Relaxed structures from a DFT study of the gas-phase ligand exchange CuCl + Al(N(CH3)2)3 → Cu(N(CH3)2) + Al(N(CH3)2)2Cl

They can include metastable forms and fragments. Learned potentials proposed many of the starting structures.

A free molecule (2 C, 1 Cu, 6 H and 1 N atoms, singlet), relaxed in ωB97X-D3(BJ):
10
pbc="F F F"
Cu -1.295 -1.863 0.591
C -0.879 0.73 -0.398
H -1.969 0.828 -0.273
H -0.431 1.714 -0.139
H -0.677 0.57 -1.481
N -0.347 -0.303 0.467
C 1.091 -0.407 0.328
H 1.436 -0.65 -0.702
H 1.572 0.557 0.601
H 1.498 -1.175 1.006

The products' complex (1 Al, 6 C, 1 Cl, 1 Cu, 18 H and 3 N atoms, singlet), relaxed in ωB97X-D3(BJ):
30
pbc="F F F"
Cu -0.067 -0.871 2.329
Cl -0.333 2.451 1.445
Al -0.082 0.615 0.332
C 2.5 0.626 1.742
H 3.158 0.04 2.408
H 3.138 1.07 0.953
H 2.056 1.448 2.319
N 1.451 -0.218 1.166
C 2.059 -1.314 0.404
H 2.712 -0.934 -0.402
H 1.286 -1.938 -0.069
H 2.675 -1.963 1.053
C 1.25 1.021 -2.144
H 1.207 2.042 -2.577
H 2.11 1 -1.455
H 1.476 0.324 -2.977
N 0.03 0.666 -1.454
C -1.136 0.782 -2.302
H -2.057 0.583 -1.731
H -1.109 0.065 -3.148
H -1.239 1.797 -2.739
C -1.802 -1.692 0.156
H -2.409 -1.438 -0.733
H -0.87 -2.149 -0.206
H -2.359 -2.454 0.731
N -1.52 -0.506 0.973
C -2.777 0.113 1.398
H -3.381 0.436 0.529
H -3.39 -0.598 1.982
H -2.577 0.997 2.017

The reactants' complex (1 Al, 6 C, 1 Cl, 1 Cu, 18 H and 3 N atoms, singlet), relaxed in ωB97X-D3(BJ):
30
pbc="F F F"
Cu -0.876 1.275 1.986
Cl -0.347 3.152 2.729
Al 0.078 0.014 -0.051
C -0.947 -1.491 2.191
H -1.608 -1.377 3.066
H -1.104 -2.504 1.779
H 0.094 -1.41 2.533
N -1.232 -0.462 1.179
C -2.617 -0.57 0.692
H -2.797 -1.567 0.251
H -2.812 0.187 -0.08
H -3.34 -0.424 1.512
C 2.847 -0.096 -0.405
H 3.345 -0.572 -1.273
H 2.613 0.944 -0.682
H 3.581 -0.06 0.422
N 1.642 -0.811 -0.017
C 1.913 -2.179 0.373
H 0.982 -2.722 0.597
H 2.561 -2.237 1.27
H 2.426 -2.733 -0.437
C -1.293 2.254 -1.223
H -2.106 2.179 -1.972
H -1.751 2.293 -0.222
H -0.788 3.227 -1.372
N -0.359 1.15 -1.334
C 0.332 1.138 -2.612
H -0.381 1.052 -3.455
H 0.919 2.064 -2.771
H 1.025 0.285 -2.675
